Relaxed structures from a DFT study of Si(OEt)4 adsorbed on amorphous Al2O3 with 7.2 OH per nm²

They can include metastable forms and reference structures, such as a clean host or a free molecule. Learned potentials proposed many of the starting structures, and made any amorphous part.

A slab (Al72C8H48O126Si), relaxed in r2SCAN+rVV10 with the first 104 atoms held:
255
Lattice="14.9465 0 0 -0.4733 14.8365 0 0 0 36" pbc="T T F"
H 10.179 3.767 5
H 2.469 11.185 5
H 1.038 0.044 5.199
H 8.275 7.462 5.199
H 3.041 3.541 5.731
H 10.277 10.959 5.731
O 0.355 0.411 5.761
O 10.582 3.503 5.829
O 7.592 7.829 5.761
O 2.872 10.921 5.829
H 12.92 3.476 6.071
H 5.21 10.895 6.071
O 3.419 3.941 6.52
O 10.655 11.36 6.52
H 5.532 0.909 6.611
H 12.769 8.327 6.611
O 12.959 4.206 6.703
H 6.51 6.627 6.696
O 5.249 11.624 6.703
H 13.746 14.045 6.696
O 0.907 3.279 6.923
O 9.609 5.759 6.856
O 8.144 10.697 6.923
O 1.899 13.177 6.856
O 2.869 1.349 7.008
O 5.553 1.782 7.013
O 10.105 8.767 7.008
O 12.79 9.2 7.013
O 9.796 0.95 7.106
Al 0.861 1.464 7.097
Al 9.611 2.621 7.104
O 7.967 3.343 7.13
Al 11.228 4.802 7.081
O 2.086 8.368 7.106
Al 8.097 8.883 7.097
Al 1.901 10.039 7.104
O 0.257 10.761 7.13
Al 3.518 12.22 7.081
O 6.423 5.827 7.281
O 13.659 13.245 7.281
Al 8.091 5.105 7.485
Al 0.382 12.523 7.485
Al 4.02 2.601 7.626
O 11.853 6.381 7.639
Al 11.257 10.019 7.626
O 4.143 13.8 7.639
O 14.057 1.818 7.656
O 6.348 9.236 7.656
Al 2.06 4.405 7.78
Al 10.14 7.227 7.85
Al 9.296 11.824 7.78
Al 2.43 14.646 7.85
Al 14.329 3.701 7.858
Al 6.62 11.12 7.858
O 3.364 5.818 8.201
O 10.601 13.236 8.201
Al 6.812 2.434 8.336
O 10.482 3.667 8.326
Al 14.049 9.853 8.336
O 2.772 11.086 8.326
Al 10.332 0.011 8.432
O 1.192 0.202 8.424
Al 2.622 7.429 8.432
O 8.428 7.62 8.424
O 5.396 3.583 8.509
O 0.506 5.039 8.528
Al 5.085 5.312 8.5
O 12.633 11.001 8.509
O 7.743 12.458 8.528
Al 12.322 12.73 8.5
O 2.82 3.28 8.972
O 10.057 10.698 8.972
Al 12.64 7.015 9.114
Al 4.93 14.433 9.114
O 6.635 0.832 9.174
Al 13.199 1.683 9.16
O 8.344 5.219 9.245
O 13.872 8.251 9.174
Al 5.489 9.102 9.16
O 0.634 12.637 9.245
O 11.574 0.961 9.329
O 3.864 8.38 9.329
O 13.266 3.426 9.36
O 5.556 10.844 9.36
O 3.74 0.205 9.503
O 10.977 7.623 9.503
O 8.234 2.634 9.619
O 0.524 10.053 9.619
Al 7.493 6.851 9.739
O 1.411 7.275 9.674
Al -0.216 14.27 9.739
O 8.648 14.694 9.674
Al 9.451 3.925 9.782
Al 1.741 11.344 9.782
O 5.783 6.028 9.955
O 13.02 13.446 9.955
O 13.334 5.786 10.122
O 5.624 13.205 10.122
Al 0.323 5.853 10.183
Al 7.559 13.271 10.183
O 14.385 0.993 10.252
O 6.675 8.411 10.252
Al 7.978 1.094 10.604
Al 0.268 8.512 10.604
Al 2.659 3.547 10.641
Al 9.886 10.972 10.645
Al 12.512 4.33 10.699
Al 4.814 11.745 10.718
O 3.004 11.897 10.945
O 10.708 4.463 10.952
Al 2.933 0.399 11.085
Al 11.044 0.915 11.077
Al 10.177 7.829 11.088
Al 3.343 8.349 11.079
O 1.126 4.366 11.2
O 8.619 6.933 11.215
O 8.357 11.803 11.208
O 0.898 14.358 11.216
O 4.002 4.336 11.494
O 11.241 11.75 11.494
O 9.551 1.717 11.551
O 2.835 2.091 11.575
O 0.144 6.918 11.621
O 1.841 9.12 11.568
O 10.058 9.517 11.582
O 7.383 14.338 11.623
O 6.612 1.687 11.746
O 12.357 2.032 11.675
Al 5.179 5.752 11.681
O 4.66 9.469 11.65
Al 12.42 13.165 11.686
O 13.879 9.114 11.776
Al 13.957 1.238 11.896
Al 6.248 8.662 11.899
O 3.721 6.923 12.049
O 10.958 14.331 12.047
O 11.378 7.193 12.185
O 3.637 14.565 12.195
O 6.636 4.764 12.325
O 13.889 12.19 12.329
O 12.698 4.527 12.512
O 6.226 7.065 12.527
O 5.019 11.956 12.525
O 13.455 14.486 12.53
Al 7.809 6.283 12.707
Al 0.101 13.718 12.719
Al 5.409 0.762 12.767
Al 6.636 3.096 12.81
Al 10.84 4.857 12.807
Al 12.663 8.205 12.783
Al 13.894 10.532 12.838
Al 3.197 12.36 12.803
Al 0.686 3.828 12.884
Al 7.892 11.296 12.896
O 14.474 2.512 12.961
Al 3.668 3.425 13.033
O 6.801 9.919 12.963
Al 10.906 10.845 13.037
Al 9.478 2.051 13.294
O 9.11 5.16 13.329
Al 0.344 6.879 13.325
Al 1.789 9.497 13.308
O 1.426 12.618 13.347
Al 7.554 14.293 13.332
Al 4.844 10.256 13.422
O 5.052 2.441 13.49
Al 12.553 2.776 13.462
O 10.792 3.172 13.541
O 12.301 9.871 13.504
O 3.087 10.634 13.52
H 1.027 11.705 13.642
H 8.691 4.259 13.652
O 9.501 0.325 13.824
O 8.063 2.914 13.787
O 2.064 3.104 13.795
O 0.113 5.2 13.808
O 0.377 10.359 13.807
O 9.288 10.559 13.787
O 3.944 5.09 13.895
Al 3.508 6.996 13.913
O 13.625 7.211 13.92
O 8.539 7.444 13.944
O 1.789 7.761 13.879
O 11.221 12.504 13.891
O 7.353 12.637 13.887
Al 10.726 14.395 13.909
O 5.912 14.67 13.913
O 1.284 0.045 13.954
Al 13.167 5.428 14.088
O 4.583 8.535 14.137
O 12.289 1.082 14.196
O 11.389 5.743 14.345
Al 5.479 12.922 14.407
O 3.679 13.17 14.387
Al 8.762 9.062 14.618
Al 1.572 1.622 14.69
Al 9.865 6.516 14.849
O 13.115 3.782 14.945
H 3.975 5.04 14.866
O 5.412 11.133 14.944
H 11.299 12.479 14.861
Al 2.122 13.905 14.867
H 4.846 8.459 15.063
H 12.427 1.035 15.152
H 13.93 3.4 15.335
O 10.281 8.301 15.31
H 6.22 10.724 15.319
O 3.031 0.807 15.4
O 3.611 6.707 15.687
O 10.764 14.149 15.696
H 3.868 1.062 15.825
O 0.393 2.228 15.817
O 7.604 9.584 15.81
H 6.333 3.035 15.883
H 10.954 8.637 15.901
H 9.796 1.377 16.026
H 3.832 3.284 16.011
H 9.914 14.046 16.128
H 2.958 7.134 16.242
O 9.17 5.81 16.26
H 1.182 12.295 16.31
O 1.465 13.209 16.305
O 5.608 13.512 16.348
O 8.086 0.377 16.436
H 8.443 2.425 16.45
O 5.495 1.269 16.548
H 0.139 1.654 16.542
H 7.386 8.952 16.498
H 9.569 5.01 16.601
H 4.106 12.131 16.62
C 8.955 1.496 16.709
C 5.762 2.68 16.745
C 4.465 3.436 16.887
Si 6.592 0.135 16.986
H 4.662 4.507 16.98
C 4.786 12.68 17.262
H 6.25 11.119 17.444
H 6.378 2.81 17.642
H 3.9 3.11 17.759
H 4.182 13.356 17.87
C 9.464 1.507 18.132
C 5.66 11.773 18.085
H 10.196 2.311 18.239
H 9.959 0.564 18.369
O 6.687 0.038 18.596
H 5.026 11.149 18.721
H 6.342 12.337 18.721
H 3.977 0.664 18.761
H 8.663 1.668 18.854
H 4.939 1.961 19.491
C 4.618 0.925 19.605
C 5.81 0.001 19.716
H 5.007 13.805 19.868
H 4.023 0.853 20.517
H 6.42 0.275 20.581

A slab (Al72C8H48O126Si), relaxed in r2SCAN+rVV10 with the first 104 atoms held:
255
Lattice="14.9465 0 0 -0.4733 14.8365 0 0 0 36" pbc="T T F"
H 10.179 3.767 5
H 2.469 11.185 5
H 1.038 0.044 5.199
H 8.275 7.462 5.199
H 3.041 3.541 5.731
H 10.277 10.959 5.731
O 0.355 0.411 5.761
O 10.582 3.503 5.829
O 7.592 7.829 5.761
O 2.872 10.921 5.829
H 12.92 3.476 6.071
H 5.21 10.895 6.071
O 3.419 3.941 6.52
O 10.655 11.36 6.52
H 5.532 0.909 6.611
H 12.769 8.327 6.611
O 12.959 4.206 6.703
H 6.51 6.627 6.696
O 5.249 11.624 6.703
H 13.746 14.045 6.696
O 0.907 3.279 6.923
O 9.609 5.759 6.856
O 8.144 10.697 6.923
O 1.899 13.177 6.856
O 2.869 1.349 7.008
O 5.553 1.782 7.013
O 10.105 8.767 7.008
O 12.79 9.2 7.013
O 9.796 0.95 7.106
Al 0.861 1.464 7.097
Al 9.611 2.621 7.104
O 7.967 3.343 7.13
Al 11.228 4.802 7.081
O 2.086 8.368 7.106
Al 8.097 8.883 7.097
Al 1.901 10.039 7.104
O 0.257 10.761 7.13
Al 3.518 12.22 7.081
O 6.423 5.827 7.281
O 13.659 13.245 7.281
Al 8.091 5.105 7.485
Al 0.382 12.523 7.485
Al 4.02 2.601 7.626
O 11.853 6.381 7.639
Al 11.257 10.019 7.626
O 4.143 13.8 7.639
O 14.057 1.818 7.656
O 6.348 9.236 7.656
Al 2.06 4.405 7.78
Al 10.14 7.227 7.85
Al 9.296 11.824 7.78
Al 2.43 14.646 7.85
Al 14.329 3.701 7.858
Al 6.62 11.12 7.858
O 3.364 5.818 8.201
O 10.601 13.236 8.201
Al 6.812 2.434 8.336
O 10.482 3.667 8.326
Al 14.049 9.853 8.336
O 2.772 11.086 8.326
Al 10.332 0.011 8.432
O 1.192 0.202 8.424
Al 2.622 7.429 8.432
O 8.428 7.62 8.424
O 5.396 3.583 8.509
O 0.506 5.039 8.528
Al 5.085 5.312 8.5
O 12.633 11.001 8.509
O 7.743 12.458 8.528
Al 12.322 12.73 8.5
O 2.82 3.28 8.972
O 10.057 10.698 8.972
Al 12.64 7.015 9.114
Al 4.93 14.433 9.114
O 6.635 0.832 9.174
Al 13.199 1.683 9.16
O 8.344 5.219 9.245
O 13.872 8.251 9.174
Al 5.489 9.102 9.16
O 0.634 12.637 9.245
O 11.574 0.961 9.329
O 3.864 8.38 9.329
O 13.266 3.426 9.36
O 5.556 10.844 9.36
O 3.74 0.205 9.503
O 10.977 7.623 9.503
O 8.234 2.634 9.619
O 0.524 10.053 9.619
Al 7.493 6.851 9.739
O 1.411 7.275 9.674
Al -0.216 14.27 9.739
O 8.648 14.694 9.674
Al 9.451 3.925 9.782
Al 1.741 11.344 9.782
O 5.783 6.028 9.955
O 13.02 13.446 9.955
O 13.334 5.786 10.122
O 5.624 13.205 10.122
Al 0.323 5.853 10.183
Al 7.559 13.271 10.183
O 14.385 0.993 10.252
O 6.675 8.411 10.252
Al 7.978 1.094 10.604
Al 0.268 8.512 10.604
Al 2.664 3.55 10.648
Al 9.897 10.97 10.642
Al 12.513 4.326 10.699
Al 4.8 11.744 10.701
O 10.709 4.466 10.95
O 2.996 11.886 10.952
Al 2.935 0.411 11.085
Al 11.051 0.919 11.083
Al 10.178 7.827 11.087
Al 3.343 8.347 11.085
O 1.125 4.378 11.194
O 8.62 6.936 11.212
O 8.364 11.796 11.192
O 0.908 14.344 11.207
O 3.997 4.347 11.524
O 11.238 11.755 11.499
O 9.553 1.705 11.563
O 2.801 2.092 11.564
O 0.146 6.922 11.622
O 1.84 9.12 11.571
O 4.653 9.488 11.647
O 10.059 9.515 11.578
O 7.386 14.34 11.622
O 12.362 2.047 11.662
Al 5.181 5.763 11.683
Al 12.42 13.167 11.69
O 6.638 1.697 11.764
O 13.868 9.111 11.767
Al 13.954 1.239 11.897
Al 6.238 8.671 11.897
O 3.734 6.934 12.073
O 10.96 14.341 12.069
O 11.374 7.181 12.185
O 3.67 14.614 12.175
O 6.637 4.782 12.331
O 13.876 12.182 12.327
O 12.705 4.537 12.51
O 6.234 7.078 12.528
O 4.989 11.965 12.514
O 13.466 14.484 12.531
Al 7.817 6.296 12.709
Al 0.109 13.708 12.708
Al 5.415 0.8 12.78
Al 6.648 3.117 12.813
Al 10.848 4.878 12.803
Al 12.662 8.197 12.781
Al 13.882 10.524 12.835
Al 3.123 12.303 12.808
Al 0.689 3.834 12.874
Al 7.921 11.274 12.874
O 14.485 2.506 12.965
O 6.779 9.941 12.959
Al 10.909 10.847 13.043
Al 3.673 3.466 13.086
Al 9.487 2.066 13.303
O 9.119 5.176 13.33
Al 0.352 6.878 13.325
Al 1.776 9.479 13.314
O 1.393 12.577 13.328
Al 7.58 14.308 13.327
O 5.067 2.471 13.487
Al 12.557 2.794 13.461
O 10.801 3.183 13.531
O 12.294 9.861 13.503
Al 4.85 10.241 13.453
O 3.088 10.604 13.534
H 8.697 4.263 13.647
H 0.981 11.678 13.65
O 8.083 2.949 13.779
O 2.059 3.114 13.787
O 0.118 5.202 13.806
O 0.362 10.333 13.806
O 9.291 10.541 13.787
O 7.345 12.634 13.808
O 1.328 0.046 13.911
O 9.502 0.349 13.879
O 13.632 7.213 13.92
O 8.543 7.455 13.947
O 1.8 7.754 13.887
O 11.206 12.496 13.904
Al 10.745 14.403 13.942
O 5.917 14.654 13.917
O 3.9 5.115 13.96
Al 3.526 6.998 13.957
Al 13.173 5.432 14.093
O 4.634 8.547 14.147
Al 5.448 12.879 14.094
O 12.32 1.102 14.185
O 3.671 13.194 14.337
O 11.395 5.753 14.352
Al 8.762 9.06 14.648
Al 1.512 1.634 14.662
O 13.119 3.792 14.941
H 3.96 4.946 14.924
Al 9.858 6.506 14.853
O 5.399 11.237 14.944
H 11.262 12.439 14.874
Al 2.157 13.968 14.886
H 12.776 0.957 15.025
H 5.072 8.393 14.994
H 13.925 3.365 15.315
O 2.982 0.881 15.433
H 6.065 4.468 15.435
O 10.262 8.291 15.357
H 6.201 10.851 15.35
O 3.644 6.789 15.73
O 10.808 14.055 15.687
O 0.254 2.162 15.752
O 7.56 9.6 15.782
H 10.942 8.621 15.944
H 6.329 2.028 15.972
H 1.803 5.32 16.152
H 3.372 1.132 16.292
O 9.145 5.79 16.25
H 3.261 7.482 16.269
O 1.49 13.228 16.288
H 10.391 14.649 16.309
O 4.392 3.834 16.415
C 5.819 4.068 16.422
H 1.58 12.283 16.411
H 0.603 2.444 16.606
H 7.665 3.012 16.576
H 9.529 4.98 16.584
H 7.441 9.111 16.597
C 6.6 2.803 16.689
H 0.306 4.76 16.92
H 6.045 4.854 17.146
C 1.359 4.997 17.094
O 1.971 3.757 17.498
H 6.42 2.424 17.697
Si 3.54 3.441 17.745
H 0.986 6.974 17.816
H 1.572 0.08 17.939
O 3.671 1.815 17.91
C 1.503 6.07 18.147
H 2.554 6.313 18.309
C 1.699 0.688 18.837
H 1.067 1.575 18.779
C 3.148 1.071 19.032
H 3.775 0.182 19.118
O 4.048 4.193 19.09
H 1.07 5.751 19.096
H 6.053 4.411 19.516
H 1.368 0.092 19.691
H 5.402 2.794 19.814
H 3.278 1.67 19.94
C 5.182 3.865 19.893
C 4.896 4.244 21.327
H 4.675 5.309 21.4
H 4.039 3.688 21.708
H 5.761 4.024 21.956

The free adsorbate (C8H20O4Si), relaxed in r2SCAN+rVV10:
33
C8H20O4Si
Si 0.059 -0.344 -0.329
C -2.026 0.538 2.064
C -0.78 -0.303 2.247
O 0.214 -0.027 1.263
H -2.5 0.323 1.104
H -1.785 1.602 2.104
H -2.747 0.32 2.855
H -1.036 -1.367 2.214
H -0.317 -0.1 3.216
C -0.067 -3.666 0.286
C -0.581 -2.91 -0.92
O -0.961 -1.578 -0.58
H 0.196 -4.689 0.009
H 0.825 -3.183 0.69
H -0.827 -3.707 1.068
H 0.179 -2.884 -1.706
H -1.474 -3.391 -1.326
C -1.723 3.034 -0.977
C -0.421 2.312 -0.716
O -0.546 0.949 -1.107
H -1.996 2.956 -2.029
H -2.527 2.601 -0.381
H -1.629 4.091 -0.719
H 0.39 2.768 -1.297
H -0.148 2.376 0.343
C 3.152 0.967 -0.395
C 2.454 0.164 -1.473
O 1.517 -0.756 -0.921
H 3.654 0.304 0.31
H 3.895 1.633 -0.84
H 2.438 1.574 0.164
H 1.944 0.826 -2.181
H 3.177 -0.43 -2.037
